Relaxed crystal structures

Sr2NiTeO6 (C2/m), relaxed in r2SCAN+U:
{"group": "I2/m", "cell": {"a": 5.649, "b": 5.585, "c": 7.877, "beta": 90.15}, "sites": [["Ni", "2a", 0, 0, 0], ["Te", "2c", 0, 0, 0.5], ["Sr", "4i", 0.5028, 0, 0.2503], ["O", "4i", 0.0569, 0, 0.2595], ["O", "8j", 0.2612, 0.2581, -0.0303]]}

Ba2NiPoO6 (Fm-3m), relaxed in r2SCAN+U:
{"group": "Fm-3m", "cell": {"a": 8.266}, "sites": [["Ni", "4a", 0, 0, 0], ["Po", "4b", 0.5, 0.5, 0.5], ["Ba", "8c", 0.25, 0.25, 0.25], ["O", "24e", 0.2519, 0, 0]]}

Sr2NiPoO6 (P21/c), relaxed in r2SCAN+U:
{"group": "P2_1/n", "cell": {"a": 5.724, "b": 5.726, "c": 8.07, "beta": 89.85}, "sites": [["Ni", "2a", 0, 0, 0], ["Po", "2d", 0, 0, 0.5], ["Sr", "4e", 0.994, 0.531, 0.2488], ["O", "4e", 0.0675, 0.9867, 0.251], ["O", "4e", 0.7126, 0.7832, 0.0356], ["O", "4e", 0.7827, 0.2858, 0.0352]]}

BaSrNiPoO6 (F-43m), relaxed in r2SCAN+U:
{"group": "F-43m", "cell": {"a": 8.18}, "sites": [["Ba", "4a", 0, 0, 0], ["Sr", "4b", 0.5, 0.5, 0.5], ["Ni", "4c", 0.25, 0.25, 0.25], ["Po", "4d", 0.75, 0.75, 0.75], ["O", "24g", 0.5009, 0.25, 0.25]]}

La2NiPtO6 (P21/c), relaxed in r2SCAN+U:
{"group": "P2_1/n", "cell": {"a": 5.57, "b": 5.671, "c": 7.908, "beta": 89.89}, "sites": [["Ni", "2a", 0, 0, 0], ["Pt", "2d", 0, 0, 0.5], ["La", "4e", 0.9891, 0.549, 0.2495], ["O", "4e", 0.087, 0.9799, 0.2516], ["O", "4e", 0.7023, 0.7908, 0.0467], ["O", "4e", 0.7924, 0.2954, 0.0461]]}

Ba2NiTeO6 (R-3m), relaxed in r2SCAN+U:
{"group": "R-3m", "cell": {"a": 5.815, "c": 28.67}, "sites": [["Ba", "6c", 0, 0, 0.1261], ["Ba", "6c", 0, 0, 0.2841], ["Te", "3a", 0, 0, 0], ["Te", "3b", 0, 0, 0.5], ["Ni", "6c", 0, 0, 0.4062], ["O", "18h", 0.1523, 0.8477, 0.4591], ["O", "18h", 0.1776, 0.8224, 0.6276]]}

BaLaBiNiO6 (I-4), relaxed in r2SCAN+U:
{"group": "I-4", "cell": {"a": 5.739, "c": 8.357}, "sites": [["Ba", "2a", 0, 0, 0], ["La", "2b", 0, 0, 0.5], ["Ni", "2c", 0, 0.5, 0.25], ["Bi", "2d", 0, 0.5, 0.75], ["O", "4f", 0, 0.5, 0.4993], ["O", "8g", 0.1951, 0.1908, 0.7284]]}

Ba2NiPoO6 (Fm-3m), relaxed in PBE0:
{"group": "Fm-3m", "cell": {"a": 8.245}, "sites": [["Ni", "4a", 0, 0, 0], ["Po", "4b", 0.5, 0.5, 0.5], ["Ba", "8c", 0.25, 0.25, 0.25], ["O", "24e", 0.254, 0, 0]]}

BaSrNiPoO6 (I-4), relaxed in r2SCAN+U:
{"group": "I-4", "cell": {"a": 5.748, "c": 8.288}, "sites": [["Ba", "2a", 0, 0, 0], ["Sr", "2b", 0, 0, 0.5], ["Ni", "2c", 0, 0.5, 0.25], ["Po", "2d", 0, 0.5, 0.75], ["O", "4f", 0, 0.5, 0.5026], ["O", "8g", 0.2105, 0.2126, 0.7396]]}
